Relaxed structures: GaAs/In0.1875Al0.25Ga0.5625P on GaAs(001)

Each layer is strained to the substrate's lattice, and an alloy is one quasirandom cell.

Bulk In0.1875Al0.25Ga0.5625P, strained in its (001) plane (4 Al, 9 Ga, 3 In and 16 P atoms), relaxed in r2SCAN+rVV10:
32
Lattice="7.9917 0 0 0 7.9917 0 0 0 10.8053" pbc="T T T"
Ga 4.006 3.979 0.647
Ga 7.978 3.975 0.636
Al 4.011 0.017 0.662
In 7.972 0.011 0.654
P 2.006 3.904 1.92
P 2.093 0.102 2.028
P 5.978 3.993 2.001
P 5.893 7.989 2.116
Ga 2.033 2.038 3.374
Al 5.966 2.029 3.375
In 2.031 5.963 3.378
Al 5.959 5.958 3.381
P 0.004 2.096 4.642
P 7.894 5.895 4.725
P 3.998 2.015 4.751
P 4.091 5.987 4.835
Ga 4.009 0.02 6.117
In 7.977 0.02 6.098
Ga 4.009 3.983 6.105
Ga 7.978 3.977 6.094
P 2.01 3.995 7.407
P 5.982 3.982 7.431
P 2.088 -0.001 7.509
P 5.901 0.01 7.539
Ga 2.033 2.03 8.773
Ga 5.963 2.031 8.776
Ga 2.032 5.96 8.779
Al 5.964 5.959 8.784
P 7.983 2.086 10.022
P 0.003 5.897 10.045
P 4.01 2.01 10.128
P 3.996 5.981 10.153

A superlattice of the two layers (7 Al, 24 As, 36 Ga, 5 In and 24 P atoms), relaxed in r2SCAN:
96
Lattice="7.9917 0 0 0 7.9917 0 0 0 33.1616" pbc="T T T"
Ga 4.014 0.021 0.703
Ga 7.974 0.019 0.7
Ga 4.014 3.977 0.745
Ga 7.973 3.977 0.701
As 1.997 0.002 2.095
As 5.995 0.025 2.136
As 1.988 3.994 2.11
As 6.004 3.972 2.151
Ga 1.995 1.995 3.518
Ga 1.995 5.996 3.514
Ga 5.997 5.997 3.522
Ga 5.997 1.996 3.568
As 3.984 1.997 4.947
As 0.002 5.996 4.935
As 3.993 5.993 4.931
As 0.011 1.995 4.952
Ga 0.004 3.999 6.351
Ga 3.992 3.998 6.351
Ga 0.003 7.988 6.352
Ga 3.992 7.988 6.35
As 1.997 3.997 7.768
As 5.994 3.995 7.762
As 1.996 7.989 7.763
As 5.995 7.99 7.758
Ga 1.995 1.994 9.175
Ga 5.996 1.994 9.174
Ga 1.995 5.996 9.174
Ga 5.996 5.996 9.172
As 0 1.995 10.596
As 3.995 1.988 10.583
As 0.001 5.995 10.59
As 3.994 6.002 10.576
Ga 0.002 3.999 12.006
Ga 3.992 3.999 11.968
Ga 0.002 7.987 12.011
Ga 3.993 7.986 12.009
As 2.018 3.999 13.401
As 5.972 4.007 13.386
As 1.997 7.986 13.433
As 5.993 7.979 13.42
Ga 2.017 2.012 14.826
Ga 5.973 2.013 14.786
Ga 2.016 5.977 14.841
Ga 5.972 5.976 14.837
As 4.018 1.982 16.244
As 7.97 2.084 16.165
As 7.989 5.902 16.214
As 3.995 6.007 16.293
Al 4.016 0.024 17.721
In 7.964 0.019 17.708
Ga 4.011 3.972 17.659
Ga 7.969 3.969 17.691
P 2.014 3.9 18.949
P 5.967 3.992 19.042
P 2.091 0.11 19.072
P 5.892 0.001 19.173
Ga 2.038 2.045 20.418
Al 5.964 2.035 20.422
In 2.034 5.962 20.41
Al 5.956 5.956 20.424
P 0.005 2.101 21.681
P 3.999 2.018 21.795
P 7.896 5.895 21.758
P 4.09 5.988 21.872
In 7.978 0.021 23.132
Ga 4.009 3.986 23.141
Ga 7.978 3.981 23.131
Ga 4.01 0.02 23.154
P 2.011 3.997 24.439
P 2.09 0.001 24.544
P 5.982 3.986 24.463
P 5.9 0.01 24.574
Ga 2.037 2.034 25.804
Ga 5.962 2.036 25.805
Ga 2.037 5.958 25.809
Al 5.963 5.959 25.817
P 7.984 2.087 27.044
P 0.004 5.897 27.066
P 4.011 2.018 27.163
P 3.997 5.974 27.188
Al 4.011 0.016 28.483
In 7.973 0.01 28.474
Ga 4.007 3.979 28.505
Ga 7.981 3.975 28.457
P 2.094 0.099 29.84
P 1.988 3.903 29.766
P 6.004 3.994 29.843
P 5.893 7.988 29.926
Ga 2.013 2.02 31.199
Al 5.98 2.014 31.194
In 2.013 5.976 31.207
Al 5.979 5.974 31.203
P 3.999 2.024 32.537
P 7.99 1.999 32.504
P 4.097 5.973 32.626
P 7.893 5.994 32.592
